Relaxed surfaces of SiMgBe (F-43m)

Miller indices refer to the conventional cell with roughly a = 5.6 Å. A slab's termination, or an adsorbate's site, needn't be the most stable one. Unless it was free, the lattice is the bulk crystal's, which may come from another functional.

A (210) slab (20 Be, 20 Mg and 20 Si atoms), relaxed in r2SCAN:
60
Lattice="5.6417 0 0 0 12.6151 0 0 0 26.9351" pbc="T T F"
Mg 1.619 10.873 7.609
Mg 0.339 6.378 7.696
Si 5.516 0.052 7.847
Si 3.19 5.931 7.818
Be 4.22 10.797 8.384
Be 1.779 4.34 8.462
Mg 5.491 2.559 8.606
Mg 2.777 8.468 8.565
Be 3.501 0.276 8.745
Si 0 8.883 8.992
Si 2.768 2.43 9.12
Be 1.448 0.594 9.587
Be 4.378 6.906 9.616
Si 0.136 4.986 10.219
Si 2.837 11.322 10.333
Mg 3.009 5.04 10.414
Mg 5.636 11.353 10.355
Be 1.54 9.442 10.758
Be 4.355 3.056 10.874
Mg 0.104 7.592 11.508
Si 2.921 7.567 11.514
Si 0.029 1.241 11.577
Mg 2.801 1.252 11.579
Be 1.5 5.676 12.207
Be 4.257 11.991 12.252
Mg 0.061 3.768 12.8
Si 0.027 10.092 12.845
Mg 2.827 10.054 12.794
Si 2.889 3.778 12.901
Be 4.297 8.197 13.414
Be 1.476 1.895 13.521
Si 0.069 6.314 14.034
Mg 0.006 0.038 14.141
Si 2.848 0.001 14.09
Mg 2.882 6.324 14.135
Be 4.321 4.416 14.728
Be 1.436 10.716 14.683
Si 0.1 2.525 15.421
Mg 2.925 2.5 15.427
Mg 5.621 8.841 15.356
Si 2.85 8.851 15.358
Be 1.534 7.037 16.061
Be 4.361 0.65 16.177
Mg 0.188 5.052 16.521
Si 0.016 11.385 16.602
Mg 2.815 11.354 16.58
Si 2.957 5.106 16.716
Be 1.557 3.186 17.32
Be 4.269 9.498 17.348
Si 5.589 7.662 17.815
Si 2.82 1.209 17.943
Be 0.68 9.816 18.191
Mg 2.67 7.533 18.329
Mg 5.598 1.624 18.371
Be 4.6 5.752 18.473
Be 1.399 11.91 18.552
Si 0.369 4.162 19.117
Si 2.695 10.04 19.088
Mg 3.16 3.714 19.24
Mg 4.439 11.834 19.326

A (210) slab (10 Be, 10 Mg and 10 Si atoms), relaxed in r2SCAN with the first 12 atoms held:
30
Lattice="5.6417 0 0 -2.8208 6.3076 0 0 0 26.3044" pbc="T T F"
Si 0 5.046 10.945
Mg 2.821 5.046 10.945
Be -1.41 3.154 11.575
Si 0 1.262 12.206
Mg 2.821 1.262 12.206
Be 1.41 5.677 12.837
Mg 0 3.785 13.468
Si 2.821 3.785 13.468
Be 1.41 1.892 14.098
Mg 0 0 14.729
Si 2.821 0 14.729
Be -1.41 4.415 15.36
Mg 3.03 3.965 7.133
Si 0.209 3.563 7.246
Be 4.464 1.913 7.873
Mg -0.203 6.205 7.985
Si 5.547 0.016 8.499
Be 1.4 4.473 9.038
Si 2.868 2.47 9.608
Mg 0.117 2.55 9.781
Be 1.489 0.581 10.233
Mg 2.789 2.518 15.985
Si -0.009 2.553 15.99
Be 4.32 0.725 16.747
Si 2.786 5.048 17.275
Mg -0.072 5.235 17.431
Be 0.694 0.963 17.613
Be 1.361 3.13 17.91
Si 2.683 1.308 18.469
Mg -1.245 3.101 18.814

A (110) slab (16 Be, 16 Mg and 16 Si atoms), relaxed in r2SCAN:
48
Lattice="3.9893 0 0 0 11.2833 0 0 0 30.277" pbc="T T F"
Mg 0 2.776 7.281
Si 0 0.134 7.53
Be 1.995 1.206 7.575
Be 0 9.248 8.268
Mg 1.995 5.699 8.724
Si 1.995 8.272 8.922
Si 1.995 2.969 9.16
Be 0 4.238 9.273
Mg 1.995 10.845 9.387
Mg 0 8.636 10.821
Si 0 5.71 11.042
Be 1.995 7.088 10.982
Be 1.995 1.428 11.214
Mg 0 2.879 11.224
Si 0 0.148 11.283
Mg 1.995 5.741 12.997
Si 1.995 8.525 13.04
Be 0 9.885 13.044
Si 1.995 2.907 13.187
Be 0 4.32 13.177
Mg 1.995 0.041 13.266
Si 0 5.736 15.062
Be 1.995 7.126 15.051
Mg 0 8.56 15.082
Si 0 0.094 15.215
Be 1.995 1.484 15.226
Mg 0 2.919 15.195
Mg 1.995 5.682 17.011
Si 1.995 8.549 17.09
Be 0 9.961 17.1
Si 1.995 2.883 17.237
Be 0 4.243 17.233
Mg 1.995 0.1 17.28
Si 0 5.789 18.994
Be 1.995 7.069 19.063
Mg 0 8.52 19.053
Si 0 0.069 19.235
Be 1.995 1.446 19.295
Mg 0 2.994 19.456
Mg 1.995 5.204 20.89
Be 0 9.879 21.004
Si 1.995 8.611 21.117
Si 1.995 2.631 21.355
Mg 1.995 0.057 21.553
Be 0 3.607 22.009
Si 0 5.776 22.747
Be 1.995 6.847 22.702
Mg 0 8.418 22.997

A (331) slab (10 Be, 10 Mg and 10 Si atoms), relaxed in r2SCAN with the first 12 atoms held:
30
Lattice="3.9893 0 0 1.9946 8.6944 0 0 0 26.6157" pbc="T T F"
Mg 3.989 3.661 11.043
Be 1.995 2.288 11.366
Si 3.989 0.915 11.69
Mg 1.995 6.864 12.337
Be 3.989 5.491 12.661
Si 1.995 4.118 12.984
Mg 1.995 1.373 13.631
Be 0 0 13.955
Si 3.989 7.322 14.279
Mg 3.989 4.576 14.926
Be 1.995 3.203 15.249
Si 3.989 1.83 15.573
Mg 3.989 2.768 7.194
Be 1.995 1.217 7.62
Si 3.989 0.118 7.898
Mg 1.995 6.068 7.961
Be 3.99 4.621 8.823
Si 1.994 3.319 8.981
Mg 1.995 0.391 9.843
Be 1.995 7.667 10.039
Si 3.989 6.365 10.351
Mg 1.996 7.908 16.431
Be 3.991 6.411 16.552
Si 1.994 5.055 16.811
Mg 1.995 1.599 17.42
Si 3.989 7.903 18.429
Be 1.995 3.675 18.703
Be 3.99 0.32 18.837
Mg 3.989 5.325 18.853
Si 3.989 2.646 19.012

A (100) slab (12 Be, 12 Mg and 12 Si atoms), relaxed in r2SCAN:
36
Lattice="5.6417 0 0 0 5.6417 0 0 0 31.245" pbc="T T F"
Be 1.41 4.231 7.642
Mg 3.112 0.291 8.397
Mg 5.351 2.53 8.397
Si 2.728 2.914 8.608
Si 0.093 5.549 8.608
Be 1.41 1.41 9.962
Be 4.231 4.231 9.962
Si 2.844 0.023 11.384
Mg 2.801 2.841 11.389
Si 5.619 2.798 11.384
Mg 0.02 5.622 11.389
Be 4.231 1.41 12.789
Be 1.41 4.231 12.822
Mg 2.835 0.014 14.203
Si 2.811 2.831 14.218
Mg 5.628 2.807 14.203
Si 0.01 5.632 14.218
Be 1.41 1.41 15.622
Be 4.231 4.231 15.622
Si 2.831 0.01 17.027
Mg 2.807 2.835 17.042
Si 5.632 2.811 17.027
Mg 0.014 5.628 17.042
Be 4.231 1.41 18.423
Be 1.41 4.231 18.456
Mg 2.841 0.02 19.856
Si 2.798 2.844 19.861
Mg 5.622 2.801 19.856
Si 0.023 5.619 19.861
Be 1.41 1.41 21.283
Be 4.231 4.231 21.283
Si 2.914 0.093 22.637
Si 5.549 2.728 22.637
Mg 2.53 3.112 22.848
Mg 0.291 5.351 22.848
Be 4.231 1.41 23.603
